Relaxed surfaces of WSe2 (C2/m)

Miller indices refer to the conventional cell with roughly a = 14.0 Å, b = 3.3 Å, c = 5.9 Å, beta = 111.5°. A slab's termination, or an adsorbate's site, needn't be the most stable one. Unless it was free, the lattice is the bulk crystal's, which may come from another functional.

A (100) slab (8 Se and 4 W atoms), relaxed in r2SCAN+rVV10:
12
Lattice="3.302 0 0 0 5.9107 0 0 0 25.0495" pbc="T T F"
Se 0 1.695 7.37
Se 1.651 4.693 7.851
W 1.651 1.08 9.16
W 0 3.315 9.327
Se 0 5.616 10.624
Se 1.651 2.7 11.117
Se 1.651 5.168 13.933
Se 0 2.253 14.426
W 0 4.553 15.723
W 1.651 0.877 15.89
Se 1.651 3.175 17.199
Se 0 0.263 17.68
